Relaxed point defects in Ag2CuPS4 (I-4)

Each is one defect in a periodic cell, named by the atoms that it adds and removes. Nearby atoms may have rearranged, and its site needn't be the most stable one. Unless it was free, the lattice is the bulk crystal's, which may come from another functional.

One interstitial Mg atom (Ag12Cu6MgP6S24, charge -2), loosely relaxed in r2SCAN:
49
Lattice="-8.4654 2.8218 -5.0049 -2.8218 8.4654 5.0049 2.8218 8.4654 -5.0049" pbc="T T T"
Ag -5.19 8.916 -7.875
Ag -6.165 13.862 -7.799
S -6.645 7.316 -6.583
S -4.003 10.533 -6.486
S -7.295 12.337 -6.17
Ag -2.628 8.821 -5.338
Cu -5.579 11.314 -5.061
Cu -5.625 5.961 -5.033
Ag -8.279 8.394 -4.983
Cu -0.154 11.205 -5.048
Ag -8.529 14.162 -4.864
Ag -2.907 14.323 -4.851
S -4.295 7.351 -3.783
S -6.603 15.367 -3.792
S -6.884 4.574 -3.738
S 0.991 7.271 -3.653
S -6.618 9.81 -3.663
S -4.583 12.822 -3.657
S -1.216 9.836 -3.473
P -5.513 3.222 -2.726
P -5.525 8.426 -2.571
Ag -2.759 5.56 -2.516
Ag -8.749 11.118 -2.539
P -5.781 14.02 -2.483
P 0.035 14.106 -2.471
P -0.101 8.46 -2.422
Ag -2.92 11.421 -2.374
P 0.293 3.149 -2.069
Ag -3.068 16.345 -1.822
S -6.853 7.197 -1.673
S -7.268 13.026 -1.454
S -4.307 9.582 -1.256
S -1.286 13.037 -1.277
S -1.672 1.305 -1.163
S -4.375 4.182 -1.178
S -1.322 7.294 -1.226
S -9.917 9.385 -1.142
S -4.718 14.872 -0.927
Ag -6.561 10.922 -0.554
Cu -8.08 8.286 -0.168
Ag -11.054 11.396 -0.083
Cu -2.788 8.438 0.048
Cu -2.773 14.089 0.086
S -1.799 4.418 1.192
S -6.826 9.35 1.305
Mg -4.538 10.052 1.444
S -1.775 10.06 1.426
S -3.81 12.503 1.429
S -3.894 7.01 1.472

One interstitial B atom (Ag12BCu6P6S24, charge +3), loosely relaxed in r2SCAN:
49
Lattice="-8.4654 2.8218 -5.0049 -2.8218 8.4654 5.0049 2.8218 8.4654 -5.0049" pbc="T T T"
Ag -5.676 13.973 -7.397
S -7.326 6.915 -6.53
S -4.092 10.304 -6.345
S -7.344 12.502 -6.075
Cu -5.65 5.779 -5.157
Ag -2.789 8.478 -5.172
Cu -5.66 11.375 -5.064
Ag -8.518 8.527 -4.864
Cu -0.071 11.268 -4.946
Ag -8.772 14.724 -4.453
S -6.39 15.211 -3.929
S -4.527 7.219 -3.826
S -6.673 9.766 -3.78
S -6.69 4.214 -3.725
S -0.988 9.583 -3.731
S -4.439 12.695 -3.665
S 1.272 6.821 -3.525
B 1.385 5.096 -3.059
Ag -7.662 17.108 -3.079
Ag -2.8 11.023 -2.67
P -5.625 8.445 -2.593
P -5.59 2.91 -2.518
Ag -2.957 5.721 -2.521
Ag -8.48 11.088 -2.523
P -5.526 13.962 -2.489
P -0.016 14.028 -2.533
Ag -2.959 16.808 -2.452
P -0.131 8.576 -2.201
S -1.363 12.84 -1.509
S -7.057 13.034 -1.471
S -6.923 7.374 -1.419
S -1.372 1.669 -1.264
S -4.313 3.963 -1.289
S -10.03 9.454 -1.277
S -4.351 9.536 -1.349
S -1.406 7.342 -1.233
S -4.293 15.02 -1.176
Ag -5.805 11.261 -0.245
Cu -8.311 8.577 -0.051
Ag -11.092 11.349 -0.109
Ag -5.675 5.688 -0.029
Cu -2.933 8.434 0.039
Cu -2.719 13.757 0.171
S -1.709 4.285 1.315
S -7.318 10.038 1.339
S -1.789 9.967 1.327
S -4.15 12.445 1.282
S -3.938 6.91 1.354
P -3.043 11.144 2.422

One interstitial B atom (Ag12BCu6P6S24, charge +1), loosely relaxed in r2SCAN:
49
Lattice="-8.4654 2.8218 -5.0049 -2.8218 8.4654 5.0049 2.8218 8.4654 -5.0049" pbc="T T T"
Ag -5.387 8.176 -7.604
P -2.84 11.163 -7.448
S -7.196 12.384 -6.374
S -4.112 9.998 -6.297
S -7.017 6.779 -6.16
Cu -5.58 11.282 -5.195
Cu -0.088 11.26 -4.957
Ag -2.808 8.281 -4.931
Ag -8.383 8.488 -4.842
Cu -5.832 5.582 -4.653
Ag 2.656 8.313 -4.722
S -4.271 12.935 -4.336
S -6.701 15.213 -4.127
S -1.096 9.669 -3.708
S -4.712 7.322 -3.614
S -6.703 10.034 -3.63
S -6.867 3.976 -3.502
S 0.991 6.977 -3.511
P -5.734 13.702 -3.136
Ag -2.51 6.005 -2.918
Ag -2.929 11.369 -2.79
Ag -8.529 5.823 -2.497
P -0.031 8.411 -2.453
Ag -8.624 11.012 -2.478
P -0.16 14.134 -2.495
P -5.653 8.713 -2.441
S -4.214 3.792 -1.48
S -4.378 15.075 -1.525
S -1.517 13.042 -1.383
S -6.912 7.535 -1.329
S -4.255 9.734 -1.297
S -1.322 7.408 -1.173
S -10.234 9.555 -1.201
S -1.104 1.789 -1.023
Ag -5.203 5.823 -0.512
S -6.671 13.209 -0.35
Cu -8.548 8.528 -0.161
Ag -0.261 11.266 -0.202
B -5.341 14.338 -0.242
Cu -2.827 8.587 0.109
Cu -3.129 14.061 0.138
Ag -5.67 10.977 0.297
S -1.859 4.439 1.302
S -4.023 7.032 1.346
S -7.498 9.752 1.406
S -1.585 9.951 1.498
S -3.842 12.354 1.472
Ag -5.398 8.846 2.502
P -2.64 11.247 2.713

One interstitial B atom (Ag12BCu6P6S24, charge -1), loosely relaxed in r2SCAN:
49
Lattice="-8.4654 2.8218 -5.0049 -2.8218 8.4654 5.0049 2.8218 8.4654 -5.0049" pbc="T T T"
Ag -5.598 8.614 -7.51
S -7.002 6.704 -6.538
S -7.177 12.373 -6.478
S -4.18 10.301 -6.272
Cu -5.665 5.548 -5.091
Ag -3.003 8.401 -5.072
Cu -5.81 16.928 -5.111
Cu -5.828 11.306 -4.987
Cu -0.56 11.235 -4.704
S -4.647 12.876 -3.784
S -6.848 4.15 -3.72
S 1.037 7.201 -3.749
S -6.799 9.673 -3.747
S -6.804 15.42 -3.735
S -4.614 7.097 -3.647
S -1.436 9.621 -3.472
Ag -8.355 5.932 -2.71
P -5.744 2.851 -2.574
Ag -2.673 5.448 -2.612
Ag -8.213 11.537 -2.605
P -0.073 8.404 -2.506
P -5.651 8.466 -2.507
P -5.684 14.164 -2.537
Ag -2.94 11.535 -2.44
S -9.969 9.672 -1.49
S -4.371 15.391 -1.475
S -4.349 3.887 -1.394
S -1.262 7.202 -1.31
S -6.949 7.44 -1.258
S -4.406 9.627 -1.337
S -1.319 13.203 -1.329
S -6.729 13.034 -1.185
S -1.275 2.099 -0.263
Ag 0.11 11.405 -0.314
Cu -2.785 8.47 -0.195
Ag 0.027 5.358 -0.059
Ag -5.665 5.584 -0.094
Cu -2.913 14.332 -0.148
S -1.497 9.957 0.998
Ag -5.228 10.495 0.989
S -3.741 12.551 1.01
S -3.912 6.934 1.118
S -7.643 10.061 1.168
S -1.904 4.345 1.315
P -2.599 11.246 2.188
P -2.874 5.755 2.405
Ag -5.308 8.435 2.725
B -4.011 10.235 3.004
Ag -2.905 8.47 4.633

One interstitial B atom (Ag12BCu6P6S24, atomic moments summing to 0.7 μB), loosely relaxed in r2SCAN:
49
Lattice="-8.4654 2.8218 -5.0049 -2.8218 8.4654 5.0049 2.8218 8.4654 -5.0049" pbc="T T T"
Ag -5.571 8.58 -7.501
P -2.908 11.307 -7.542
S -7.023 6.666 -6.51
S -7.159 12.393 -6.501
S -4.186 10.312 -6.259
Cu -5.635 5.533 -5.093
Ag -8.413 8.178 -5.051
Ag -3.009 8.403 -5.093
Cu -5.775 16.943 -5.085
Cu -5.814 11.347 -4.989
Cu -0.637 11.325 -4.677
S -6.805 4.076 -3.777
S -6.78 9.685 -3.777
S -4.616 12.89 -3.787
S -4.617 7.094 -3.677
S 1.033 7.156 -3.714
S -6.79 15.415 -3.727
S -1.429 9.617 -3.495
Ag -8.404 5.847 -2.785
Ag -2.707 5.556 -2.599
Ag -8.184 11.519 -2.62
P -0.069 8.411 -2.503
P -5.665 8.455 -2.531
Ag -2.931 11.512 -2.477
P -5.663 14.158 -2.535
S -9.94 9.677 -1.473
S -4.377 3.948 -1.396
S -4.409 9.606 -1.356
S -4.358 15.371 -1.444
S -1.243 7.23 -1.279
S -6.995 7.414 -1.332
S -1.295 13.179 -1.334
S -6.716 13.018 -1.199
S -1.435 1.974 -0.332
Ag 0.128 11.389 -0.286
Cu -2.795 8.477 -0.181
Ag -5.659 5.678 -0.065
Cu -2.898 14.286 -0.149
Ag -5.266 10.616 0.886
S -1.493 9.953 1.006
S -3.75 12.576 1.065
S -3.924 7.007 1.19
S -1.924 4.385 1.265
S -7.553 9.947 1.319
P -2.58 11.252 2.175
P -2.858 5.77 2.437
Ag -5.358 8.492 2.702
B -3.983 10.248 2.972
Ag -2.949 8.388 4.701

One interstitial B atom (Ag12BCu6P6S24, charge +2, atomic moments summing to 0.8 μB), loosely relaxed in r2SCAN:
49
Lattice="-8.4654 2.8218 -5.0049 -2.8218 8.4654 5.0049 2.8218 8.4654 -5.0049" pbc="T T T"
Ag -5.704 11.223 -9.803
Ag -5.626 8.499 -7.464
P -2.802 11.221 -7.478
S -7.125 12.396 -6.357
S -7.066 6.751 -6.252
S -4.083 10.118 -6.257
Cu -5.669 11.21 -5.084
Cu -5.792 16.884 -5.054
Cu -5.675 5.551 -4.954
Cu -0.053 11.291 -5.029
Ag -8.46 8.373 -4.848
Ag -2.909 8.418 -4.782
S -4.527 12.751 -3.858
S -6.853 15.284 -3.811
S -6.725 4.031 -3.664
S -1.053 9.722 -3.712
S 1.016 7.093 -3.619
S -4.703 7.164 -3.577
S -6.753 9.839 -3.62
Ag -2.299 6.159 -3.007
P -5.58 14.097 -2.836
Ag -8.765 10.854 -2.679
Ag -8.44 5.706 -2.573
Ag -2.798 11.199 -2.53
P -0.149 14.068 -2.482
P -5.721 8.519 -2.408
P 0.002 8.46 -2.444
S -4.238 3.869 -1.468
S -4.236 15.307 -1.546
S -4.353 9.59 -1.279
S -1.478 13 -1.3
S -6.995 7.4 -1.247
S -10.219 9.48 -1.188
S -1.157 1.765 -1.122
S -1.253 7.439 -1.141
S -6.471 13.393 -0.913
Ag -5.535 5.562 -0.228
Ag -0.169 11.212 -0.165
B -5.208 14.541 -0.208
Cu -2.91 8.5 0.117
Cu -3.049 14.086 0.089
Ag -5.731 11.107 0.166
S -4.035 6.901 1.31
S -7.486 9.827 1.336
S -1.847 4.342 1.352
S -1.634 9.92 1.424
S -3.878 12.386 1.396
Ag -5.313 8.899 2.25
P -2.689 11.22 2.628

One interstitial Al atom (Ag12AlCu6P6S24, charge +3), loosely relaxed in r2SCAN:
49
Lattice="-8.4654 2.8218 -5.0049 -2.8218 8.4654 5.0049 2.8218 8.4654 -5.0049" pbc="T T T"
Ag -5.009 8.873 -8.071
Ag -5.548 14.026 -7.415
S -7.189 6.705 -6.486
S -4.096 10.369 -6.307
S -7.22 12.377 -6.25
Cu -5.675 5.745 -5.076
Ag -2.86 14.066 -5.032
Ag -8.446 8.313 -4.929
Cu -0.051 11.278 -4.931
Cu -5.696 11.352 -4.934
Ag -3.022 8.704 -4.821
S -6.744 15.288 -3.907
S -6.684 9.671 -3.757
S -6.656 4.176 -3.718
S -4.554 7.13 -3.677
S 1.106 7.076 -3.738
S -1.061 9.682 -3.648
S -4.543 12.823 -3.631
P -5.557 2.901 -2.501
Ag -2.791 5.624 -2.528
P -5.633 8.414 -2.492
Ag -8.267 11.184 -2.507
Ag -2.867 11.2 -2.497
P -5.692 14.099 -2.519
Ag -2.871 16.821 -2.493
P -0.087 8.452 -2.352
S -4.254 3.963 -1.3
S -6.935 7.374 -1.288
S -9.937 9.547 -1.311
S -4.344 9.518 -1.283
S -7.005 13.059 -1.341
S -4.632 15.386 -1.284
S -1.374 1.605 -1.201
S -1.306 7.261 -1.249
S -1.37 13.002 -1.22
Cu -2.683 14.706 -0.635
Ag -5.71 11.3 -0.149
Cu -2.921 8.323 -0.003
Cu -8.408 8.53 0.034
Ag -11.143 11.255 0.058
Ag -0.225 11.122 0.189
S -7.317 10.037 1.325
S -3.812 12.411 1.29
Al -1.634 13.221 1.298
S -1.719 4.237 1.417
S -3.926 6.812 1.359
S -1.808 9.715 1.428
P -2.73 5.626 2.518
P -2.91 11.022 2.579

One interstitial Al atom (Ag12AlCu6P6S24, charge +1), loosely relaxed in r2SCAN:
49
Lattice="-8.4654 2.8218 -5.0049 -2.8218 8.4654 5.0049 2.8218 8.4654 -5.0049" pbc="T T T"
Ag -5.667 13.895 -7.474
S -4.048 10.36 -6.293
S -7.329 6.592 -6.243
S -7.335 12.545 -6.157
Cu -5.636 5.655 -5.05
Cu -5.64 11.493 -5.087
Cu -0.105 11.314 -4.956
Ag -2.836 8.656 -4.877
Ag -8.415 19.497 -4.929
S -6.606 15.219 -3.862
S -6.683 4.072 -3.783
S -4.55 7.165 -3.759
S -6.586 9.748 -3.806
S -4.432 12.847 -3.679
S 1.259 6.798 -3.519
S -1.349 10.105 -3.513
Ag -7.682 17.238 -3.032
Ag -2.742 5.77 -2.557
P -0.127 8.715 -2.554
Ag -8.276 11.157 -2.576
P -5.553 2.876 -2.532
P -5.669 8.389 -2.543
P -5.585 14.066 -2.504
Ag -3.282 11.149 -2.366
Ag -2.936 16.722 -2.425
S -7.03 7.297 -1.451
S -1.303 12.977 -1.457
S -4.232 4.004 -1.426
S -1.338 7.464 -1.364
S -9.907 9.508 -1.4
S -6.974 13.019 -1.389
S -1.461 1.483 -1.092
S -4.512 9.391 -1.141
S -4.498 15.194 -1.111
Cu -2.449 14.66 -0.508
Ag -5.601 5.692 -0.126
Ag -5.659 11.383 -0.077
Ag -0.006 5.838 -0.017
Cu -2.824 8.39 0.013
Cu -8.394 8.487 -0.015
Ag -0.346 11.275 0.16
S -1.652 4.328 1.223
S -3.898 6.867 1.321
S -7.298 9.985 1.318
S -3.853 12.376 1.448
S -1.824 9.764 1.499
Al -1.572 13.061 1.541
P -2.734 5.575 2.424
P -2.997 10.963 2.725

One interstitial Al atom (Ag12AlCu6P6S24, atomic moments summing to 0.7 μB), loosely relaxed in r2SCAN:
49
Lattice="-8.4654 2.8218 -5.0049 -2.8218 8.4654 5.0049 2.8218 8.4654 -5.0049" pbc="T T T"
S -7.248 6.48 -6.385
S -3.982 10.378 -6.28
S -7.231 12.614 -6.29
Ag -8.202 8.688 -5.403
Cu -5.616 11.502 -5.153
Cu -5.647 5.575 -5.044
Cu -0.145 11.407 -4.965
Ag -2.724 8.723 -4.752
Ag -8.65 13.654 -4.544
S -6.739 3.982 -3.862
S -4.607 7.236 -3.862
S -6.597 15.213 -3.866
S -6.633 9.83 -3.84
S -4.424 12.807 -3.625
S 1.357 6.668 -3.376
S -1.414 10.349 -3.437
Ag -7.647 17.148 -2.891
Ag -8.573 5.59 -2.686
P -0.092 8.884 -2.734
P -5.549 2.868 -2.596
P -5.736 8.429 -2.617
Ag -8.266 11.347 -2.615
P -5.522 14.114 -2.504
Ag -2.866 6.079 -2.386
Ag -2.701 16.709 -2.438
Ag -3.256 11.338 -1.928
S -4.232 4.029 -1.527
S -7.043 7.281 -1.516
S -9.802 9.553 -1.55
S -1.23 7.642 -1.37
S -6.874 13.048 -1.339
S -4.601 9.393 -1.192
S -4.444 15.336 -1.17
S -1.476 1.44 -0.889
S -1.492 12.664 -0.806
Cu -2.511 14.686 -0.428
Ag -5.689 5.618 -0.182
Cu -2.958 8.297 -0.139
Cu -8.424 8.502 -0.078
Ag -5.641 11.385 0.032
Ag -0.015 16.414 0.024
S -1.511 4.485 0.903
S -3.91 6.757 1.242
S -7.297 9.922 1.322
Al -1.809 12.973 1.379
S -2.064 9.604 1.551
S -4.05 12.348 1.729
P -2.595 5.532 2.302
P -3.084 10.862 2.804

One interstitial Al atom (Ag12AlCu6P6S24, charge +2, atomic moments summing to 0.6 μB), loosely relaxed in r2SCAN:
49
Lattice="-8.4654 2.8218 -5.0049 -2.8218 8.4654 5.0049 2.8218 8.4654 -5.0049" pbc="T T T"
Ag -5.615 13.95 -7.453
S -7.275 6.649 -6.335
S -4.078 10.362 -6.309
S -7.294 12.48 -6.178
Cu -5.639 5.688 -5.073
Ag -8.46 8.502 -4.952
Cu -0.048 11.268 -4.959
Cu -5.657 11.429 -5.018
Ag -2.941 8.659 -4.898
Ag -8.352 19.609 -4.93
S -6.649 15.254 -3.874
S -6.625 9.725 -3.786
S -6.66 4.129 -3.744
S -4.546 7.149 -3.727
S -4.476 12.838 -3.678
S 1.144 6.997 -3.603
S -1.166 9.835 -3.603
Ag -7.76 17.296 -3.065
P -5.55 2.887 -2.515
Ag -2.791 5.703 -2.536
P -5.639 8.413 -2.529
Ag -8.311 11.125 -2.529
Ag -3.021 11.188 -2.49
P -5.632 14.064 -2.515
P -0.138 8.576 -2.365
Ag -2.95 16.766 -2.448
S -4.235 3.968 -1.351
S -6.971 7.345 -1.385
S -6.995 13.014 -1.387
S -1.35 12.971 -1.396
S -1.356 7.357 -1.258
S -9.944 9.492 -1.349
S -1.409 1.517 -1.168
S -4.399 9.483 -1.247
S -4.556 15.241 -1.173
Cu -2.527 14.688 -0.565
Ag -5.622 5.662 -0.104
Ag -5.669 11.342 -0.113
Cu -2.909 8.375 0.04
Cu -8.382 8.502 0.004
Ag -0.295 11.278 0.191
S -1.684 4.275 1.305
S -3.924 6.846 1.345
S -7.307 10.013 1.314
S -3.84 12.405 1.387
S -1.803 9.762 1.462
Al -1.626 13.193 1.464
P -2.756 5.576 2.459
P -2.949 10.998 2.654

One interstitial Al atom (Ag12AlCu6P6S24, charge -1), loosely relaxed in r2SCAN:
49
Lattice="-8.4654 2.8218 -5.0049 -2.8218 8.4654 5.0049 2.8218 8.4654 -5.0049" pbc="T T T"
Ag -5.589 8.815 -7.608
S -6.864 6.783 -6.708
S -7.051 12.25 -6.499
S -4.093 10.405 -6.409
Ag -2.597 8.751 -5.352
Ag -7.917 14.222 -5.26
Cu -5.683 5.676 -5.1
Ag -8.314 7.838 -5.015
Cu -5.733 11.142 -5.001
Ag -2.638 14.182 -4.711
Cu -0.668 11.244 -4.509
S -4.467 7.217 -3.945
S 0.904 7.17 -3.786
S -6.783 9.567 -3.782
S -4.634 12.807 -3.797
S -7.081 4.506 -3.733
S -6.556 15.541 -3.645
S -1.521 9.625 -3.21
P -5.885 3.012 -2.926
Ag -8.568 11.263 -2.866
P -5.546 8.375 -2.629
Ag -2.675 11.895 -2.58
Al -2.769 2.554 -2.453
Ag -8.72 6.052 -2.539
P -5.709 14.055 -2.512
P -0.076 8.374 -2.44
Ag -2.997 6.044 -2.276
Ag -2.885 16.543 -1.792
S -4.185 9.452 -1.561
S -4.343 3.979 -1.526
S -7.078 12.906 -1.459
S -6.725 7.205 -1.39
S -9.771 9.619 -1.251
S -1.109 7.14 -1.128
S -1.122 13.185 -1.071
S -4.563 14.915 -1.024
S -1.856 1.7 -0.652
Ag -5.62 11.209 -0.535
Cu -2.763 8.371 -0.079
Cu -8.137 8.454 -0.055
Cu -2.977 13.867 0.2
S -1.448 10.099 0.757
S -6.518 9.529 1.217
S -2.024 4.451 1.255
S -3.908 12.186 1.456
S -3.863 7.2 1.572
P -2.401 10.913 2.431
P -2.764 5.819 2.619
Ag -2.754 8.52 4.856

One interstitial N atom (Ag12Cu6NP6S24, charge -3), loosely relaxed in r2SCAN:
49
Lattice="-8.4654 2.8218 -5.0049 -2.8218 8.4654 5.0049 2.8218 8.4654 -5.0049" pbc="T T T"
P -2.979 11.339 -7.561
Ag -5.798 8.772 -7.156
S -6.784 6.811 -6.347
S -7.147 12.453 -6.326
S -4.149 10.279 -6.218
Cu -0.122 10.799 -5.257
Cu -5.672 16.611 -5.155
Ag -2.703 8.526 -5.114
Ag -8.221 8.287 -5.048
Cu -5.513 5.772 -4.893
Cu -5.761 11.291 -4.94
Ag -8.522 14.065 -4.88
S 1.127 7.327 -3.763
S -4.525 12.837 -3.766
S -6.779 4.35 -3.596
S -4.362 7.249 -3.631
S -1.142 9.793 -3.571
S -6.722 15.373 -3.647
S -6.745 9.793 -3.529
S -0.808 4.385 -3.363
Ag -3.044 5.229 -2.911
Ag -8.499 5.955 -2.534
P -5.495 8.528 -2.475
P 0.014 8.471 -2.463
P -5.601 14.096 -2.53
Ag -3.256 17.049 -2.475
Ag -8.628 11.44 -2.428
Ag -2.849 11.443 -2.443
S -4.326 3.742 -1.341
S -1.181 7.295 -1.321
S -9.933 9.466 -1.333
S -4.199 9.58 -1.34
S -6.871 13.037 -1.313
S -1.224 13.023 -1.293
S -4.267 15.182 -1.326
S -6.726 7.35 -1.245
S -0.819 2.138 -0.801
Cu -2.684 8.399 -0.051
Ag -11.122 11.265 -0.141
Ag -5.393 5.564 0
Ag -5.724 11.412 -0.006
Cu -2.709 14.119 0.003
S -7.885 10.11 1.061
S -1.807 4.374 1.186
S -1.845 9.994 1.308
S -3.863 6.986 1.373
N -4.938 10.105 1.584
P -3.678 10.805 2.152
P -2.795 5.633 2.429

One interstitial N atom (Ag12Cu6NP6S24, charge -1), loosely relaxed in r2SCAN:
49
Lattice="-8.4654 2.8218 -5.0049 -2.8218 8.4654 5.0049 2.8218 8.4654 -5.0049" pbc="T T T"
Ag -5.624 8.667 -7.357
P -2.845 11.284 -7.442
Ag -5.81 14.119 -7.418
S -7.198 6.741 -6.324
S -7.169 12.271 -6.292
S -4.146 10.368 -6.122
Ag -8.398 8.565 -5.074
Ag -2.928 8.435 -5.039
Cu -5.826 5.649 -4.871
Cu -5.694 16.82 -4.941
Cu -5.799 11.503 -4.648
S 1.153 7.102 -3.777
S -0.943 9.681 -3.85
S -6.829 4.092 -3.58
S -4.65 7.166 -3.639
S -6.755 9.741 -3.581
N -5.205 13.043 -3.562
S -6.963 15.48 -3.596
S -3.532 12.795 -3.236
Ag -2.99 10.499 -2.77
Ag -2.789 5.624 -2.685
P 0.071 8.399 -2.605
Ag -2.87 16.751 -2.589
P -5.873 14.088 -2.529
P -5.739 8.389 -2.385
Ag -8.48 11.399 -2.438
S -1.281 1.694 -1.454
S -1.299 7.351 -1.462
S -4.237 3.904 -1.421
S -1.2 13.078 -1.446
S -9.855 9.568 -1.331
S -4.488 15.168 -1.345
S -6.992 7.226 -1.217
S -7.101 13.086 -1.169
S -4.518 9.457 -1.104
Ag 0.083 11.355 -0.226
Cu -2.788 14.126 -0.178
Cu -2.716 2.84 -0.079
Cu -2.645 8.575 -0.133
Ag -11.227 11.296 -0.101
Ag -5.38 5.697 -0.044
Ag -5.752 11.377 0.09
S -1.653 4.397 1.226
S -1.632 10.071 1.225
S -3.825 12.576 1.2
S -3.694 7.059 1.286
S -7.469 9.947 1.357
P -2.782 11.292 2.43
P -2.709 5.694 2.467

One interstitial N atom (Ag12Cu6NP6S24, charge +1), loosely relaxed in r2SCAN:
49
Lattice="-8.4654 2.8218 -5.0049 -2.8218 8.4654 5.0049 2.8218 8.4654 -5.0049" pbc="T T T"
P -2.804 11.267 -7.487
Ag -5.481 8.639 -7.365
S -7.18 6.759 -6.374
S -7.121 12.34 -6.304
S -4.104 10.407 -6.178
Ag -2.986 8.471 -5.074
Cu -5.696 16.902 -4.969
Cu -5.784 5.709 -4.917
Cu -6.202 11.676 -4.36
S -0.896 9.577 -3.882
S -6.774 9.61 -3.79
S -6.732 4.071 -3.685
S 1.165 7.044 -3.655
S -6.879 15.445 -3.679
S -4.562 7.137 -3.625
S -3.532 12.934 -3.406
N -5.158 12.983 -3.431
Ag -2.805 10.703 -2.894
Ag -8.418 11.267 -2.592
Ag -8.434 5.62 -2.505
Ag -2.687 5.606 -2.54
P -5.674 8.436 -2.491
P 0.084 8.374 -2.525
Ag -2.866 16.884 -2.491
P -5.86 14.18 -2.438
S -1.254 1.689 -1.367
S -4.225 3.89 -1.381
S -1.287 13.048 -1.351
S -6.948 7.354 -1.265
S -1.307 7.409 -1.347
S -9.934 9.568 -1.33
S -4.415 9.609 -1.317
S -4.455 15.187 -1.31
S -7.105 13.078 -1.241
Ag -5.316 5.768 -0.254
Cu -2.746 2.812 -0.059
Ag -0.138 5.571 -0.114
Cu -2.847 8.531 -0.055
Ag -0.024 11.275 -0.117
Ag -5.744 11.338 -0.023
Cu -2.824 14.115 -0.037
Ag -0.002 16.887 -0.003
S -3.881 12.522 1.223
S -1.725 4.311 1.334
S -3.827 7 1.342
S -7.399 9.961 1.317
S -1.697 9.983 1.268
P -2.776 5.645 2.518
P -2.796 11.266 2.456

One interstitial N atom (Ag12Cu6NP6S24, charge -2, atomic moments summing to 0.7 μB), relaxed in r2SCAN:
49
Lattice="-8.4654 2.8218 -5.0049 -2.8218 8.4654 5.0049 2.8218 8.4654 -5.0049" pbc="T T T"
Ag -5.7 8.784 -7.137
S -7.192 12.542 -6.609
S -7.295 6.775 -6.274
S -4.065 10.513 -6.142
Ag -3.268 8.394 -5.062
Ag -8.433 8.736 -4.953
Ag -8.4 14.116 -5.036
Cu -5.862 5.723 -4.89
Cu -5.673 16.732 -4.881
Cu -6.262 12.07 -4.689
S -1.058 9.651 -3.969
S -6.542 9.973 -4.044
S 1.13 7.114 -3.761
S -6.767 4.004 -3.719
S -4.694 7.059 -3.48
N -5.219 13.218 -3.534
S -7.04 15.575 -3.463
S -3.615 12.742 -3.089
Ag -3.202 10.359 -2.871
Ag -2.644 5.631 -2.8
P 0.016 8.476 -2.674
Ag -8.2 11.214 -2.652
Ag -8.313 5.801 -2.6
Ag -2.844 16.686 -2.553
P -5.588 2.788 -2.519
P -5.901 14.186 -2.455
P -5.894 8.269 -2.236
S -4.129 3.895 -1.551
S -1.325 7.439 -1.497
S -1.282 1.659 -1.439
S -1.125 13.049 -1.384
S -9.736 9.511 -1.347
S -7.133 13.114 -1.169
S -4.535 15.236 -1.244
S -4.552 9.329 -1.018
S -6.925 6.966 -0.882
Cu -2.776 14.154 -0.193
Cu -2.744 2.819 -0.075
Ag -5.747 11.358 -0.082
Cu -2.65 8.548 -0.025
Ag -5.227 5.378 0.093
S -3.78 12.491 1.132
S -1.619 4.369 1.198
S -3.675 6.981 1.33
S -7.38 9.901 1.323
S -1.59 9.979 1.352
P -2.637 5.645 2.498
P -2.777 11.262 2.455
Ag -2.76 8.359 4.847

One interstitial N atom (Ag12Cu6NP6S24, atomic moments summing to 0.7 μB), loosely relaxed in r2SCAN:
49
Lattice="-8.4654 2.8218 -5.0049 -2.8218 8.4654 5.0049 2.8218 8.4654 -5.0049" pbc="T T T"
P -2.8 11.27 -7.48
Ag -5.635 14.076 -7.504
Ag -5.518 8.65 -7.366
S -7.184 6.77 -6.358
S -7.15 12.343 -6.317
S -4.103 10.399 -6.175
Ag -2.975 8.44 -5.094
Cu -5.686 16.898 -4.967
Cu -5.793 5.721 -4.908
Cu -6.219 11.659 -4.402
S -0.902 9.611 -3.89
S -6.77 9.611 -3.756
S -6.739 4.071 -3.675
S 1.149 7.056 -3.684
S -6.885 15.469 -3.653
S -4.578 7.139 -3.618
S -3.547 12.852 -3.354
N -5.196 12.986 -3.444
Ag -2.931 10.558 -2.938
Ag -2.7 5.619 -2.587
P 0.07 8.39 -2.551
Ag -8.379 11.294 -2.555
P -5.692 8.416 -2.454
P -5.858 14.155 -2.461
Ag -2.827 16.854 -2.509
S -1.253 1.71 -1.37
S -4.219 3.902 -1.405
S -1.322 7.414 -1.379
S -1.226 13.064 -1.357
S -6.971 7.315 -1.255
S -9.888 9.595 -1.339
S -4.444 15.177 -1.33
S -4.452 9.554 -1.241
S -7.11 13.099 -1.218
Ag -5.368 5.732 -0.199
Ag -0.123 5.62 -0.121
Ag 0.002 11.304 -0.111
Cu -2.81 14.107 -0.089
Cu -2.738 2.853 -0.047
Cu -2.786 8.547 -0.035
Ag -5.753 11.364 -0.002
Ag 0.008 16.886 -0.021
S -3.857 12.531 1.211
S -1.692 4.339 1.325
S -3.787 7 1.323
S -7.393 9.95 1.336
S -1.668 10.011 1.278
P -2.749 5.668 2.518
P -2.786 11.276 2.457
